Relaxed surfaces of SMg3Sb2 (P-6m2)

Miller indices refer to the conventional cell with roughly a = 4.7 Å, c = 9.2 Å. A slab's termination, or an adsorbate's site, needn't be the most stable one. Unless it was free, the lattice is the bulk crystal's, which may come from another functional.

A (10-12) slab (15 Mg, 5 S and 10 Sb atoms), relaxed in r2SCAN+rVV10 with the first 12 atoms held:
30
Lattice="4.6528 0 0 0 12.1095 0 0 0 29.0446" pbc="T T F"
S 2.326 4.065 11.859
Sb 2.326 8.173 11.924
Mg 0 3.171 12.862
Mg 0 11.595 13.175
Mg 2.326 5.962 13.551
Sb 2.326 10.278 13.8
S 0 1.383 14.867
Sb 0 5.492 14.931
Mg 2.326 0.489 15.87
Mg 2.326 8.914 16.183
Mg 0 3.281 16.559
Sb 0 7.597 16.808
Sb 2.326 3.032 7.547
Mg 0 4.329 7.683
Mg 2.326 0.175 7.923
Sb 0 10.928 8.648
S 0 6.228 9.21
Mg 2.326 5.341 9.69
Mg 2.326 2.201 10.262
Mg 0 8.558 10.335
Sb 0 0.766 10.755
S 2.326 10.999 17.731
Sb 2.326 3.156 18.083
Mg 0 6.006 19.144
Mg 0 10.826 19.058
Mg 2.326 7.879 19.415
Mg 2.326 0.736 19.532
S 0 8.63 20.072
Sb 2.326 4.979 20.264
Sb 0 0.999 20.793

A (0001) slab (6 Mg, 2 S and 4 Sb atoms), relaxed in r2SCAN+rVV10 with the first 4 atoms held:
12
Lattice="4.6528 0 0 -2.3264 4.0294 0 0 0 29.8549" pbc="T T F"
Sb 0 2.686 13.089
Mg 0 0 13.656
S 0 0 16.199
Mg 0 2.686 16.199
S 0 0 7.057
Mg 0 2.686 7.341
Mg 0 0 9.574
Sb 0 2.686 10.281
Mg 0 0 18.702
Sb 0 2.686 19.381
Mg 0 0 22.239
Sb 0 2.686 22.257

A (10-11) slab (24 Mg, 8 S and 16 Sb atoms), relaxed in r2SCAN+rVV10 with the first 20 atoms held:
48
Lattice="9.3056 0 0 2.3264 9.8961 0 0 0 29.0411" pbc="T T F"
Sb 4.653 3.228 11.988
Sb 9.306 3.228 11.988
S 2.326 6.615 12.028
S 6.979 6.615 12.028
Mg 2.326 8.937 13.063
Mg 6.979 8.937 13.063
Mg 4.653 6.068 13.254
Mg 9.306 6.068 13.254
Sb 4.653 8.908 14.521
Sb 9.306 8.908 14.521
Mg 4.653 2.652 14.673
Mg 9.306 2.652 14.673
Sb 2.326 1.587 15.669
Sb 6.979 1.587 15.669
S 4.653 4.974 15.708
S 9.306 4.974 15.708
Mg 4.653 7.296 16.743
Mg 9.306 7.296 16.743
Mg 2.326 4.427 16.935
Mg 6.979 4.427 16.935
Sb 1.096 1.574 7.978
Sb 2.253 4.141 8.009
Mg 9.452 5.796 8.063
Sb 7.124 4.428 8.214
Mg 4.646 5.353 8.464
S 9.397 8.009 8.934
S 4.702 7.748 9.091
Mg 3.276 0.252 9.168
Mg 7.819 1.878 9.392
Mg 7.151 7.152 9.607
Mg 2.31 8.033 9.939
Sb 5.533 0.769 10.741
Sb 1.041 0.832 10.911
Mg 2.331 4.291 10.878
Mg 6.93 4.34 11.025
Mg 4.688 2.078 17.913
Sb 6.961 7.183 18.274
Sb 2.332 7.387 18.293
Mg 2.141 0.698 18.525
Mg 7.232 0.664 18.502
S 6.775 3.224 18.96
S 2.611 3.262 18.959
Sb 7.018 9.684 19.599
Mg 9.304 2.634 20.028
Sb 2.36 9.62 20.142
Mg 1.825 5.363 20.214
Mg 7.502 5.309 20.271
Sb 9.355 4.466 22.05
